Relaxed structures: Al0.0625Ga0.9375N/Al0.5625Ga0.4375N on GaN(0001)

Each layer is strained to the substrate's lattice, and an alloy is one quasirandom cell.

A superlattice of the two layers (Al16Ga32N48), relaxed in r2SCAN:
96
Lattice="6.364 0 0 -3.182 5.5114 0 0 0 30.5951" pbc="T T T"
N 3.18 1.838 0.613
N -1.591 4.592 0.602
N 1.592 4.589 0.608
N 0.003 1.837 0.67
Ga 1.598 0.912 1.27
Ga 4.766 0.912 1.264
Ga -0.001 3.683 1.267
Ga 3.183 3.674 1.26
N 1.595 0.915 3.227
N 4.77 0.916 3.223
N 0 3.678 3.225
N 3.183 3.674 3.224
Ga 0 1.836 3.848
Ga 3.183 1.836 3.861
Ga -1.59 4.592 3.863
Ga 1.591 4.593 3.861
N 0.001 1.837 5.808
N 3.183 1.835 5.822
N -1.588 4.593 5.824
N 1.59 4.593 5.822
Ga 3.182 3.674 6.447
Ga 1.588 0.921 6.455
Ga 4.778 0.92 6.455
Ga 0.001 3.669 6.455
N 1.556 0.94 8.42
N 4.81 0.939 8.419
N 0.001 3.632 8.42
N 3.182 3.674 8.4
Al 0 1.837 9.027
Ga 3.183 1.835 9.029
Ga -1.589 4.594 9.026
Ga 1.59 4.594 9.028
N 0 1.837 10.929
N 3.183 1.836 10.986
N -1.59 4.593 10.981
N 1.591 4.594 10.985
Ga 1.585 0.921 11.602
Ga 4.78 0.922 11.609
Ga 0 3.667 11.602
Ga 3.184 3.675 11.609
N 1.588 0.917 13.562
N 4.776 0.92 13.572
N -0.002 3.672 13.562
N 3.184 3.676 13.564
Ga 0.003 1.839 14.206
Ga 3.179 1.84 14.194
Ga -1.591 4.592 14.202
Ga 1.591 4.588 14.196
N 0.035 1.858 16.167
N 3.145 1.86 16.154
N 1.592 4.55 16.158
N -1.593 4.591 16.175
Al 1.594 0.915 16.736
Ga 4.769 0.917 16.741
Al -0.002 3.678 16.742
Al 3.183 3.674 16.745
N 1.628 0.898 18.625
N -0.002 3.716 18.637
N 4.737 0.901 18.689
N 3.183 3.674 18.652
Ga 0.009 1.838 19.242
Al 3.173 1.839 19.238
Al -1.592 4.598 19.23
Al 1.591 4.588 19.233
N 3.142 1.817 21.133
N -1.593 4.639 21.132
N 1.589 4.594 21.123
N 0.035 1.817 21.191
Al 1.595 0.918 21.773
Ga 4.764 0.921 21.774
Ga -0.005 3.681 21.767
Ga 3.183 3.673 21.756
N 1.593 0.957 23.68
N 4.77 0.959 23.743
N -0.004 3.638 23.717
N 3.185 3.635 23.708
Al 0.008 1.834 24.304
Al 3.173 1.836 24.305
Ga -1.593 4.6 24.317
Ga 1.593 4.59 24.316
N 0.039 1.856 26.207
N 3.142 1.86 26.201
N -1.594 4.594 26.279
N 1.594 4.55 26.265
Al 1.594 0.923 26.817
Ga 4.77 0.925 26.815
Al -0.001 3.67 26.821
Al 3.183 3.667 26.829
N 1.629 0.9 28.709
N 0 3.711 28.712
N 3.183 3.669 28.73
N 4.737 0.901 28.762
Ga 0.006 1.839 29.322
Al 3.177 1.84 29.317
Al -1.591 4.592 29.3
Al 1.592 4.585 29.309
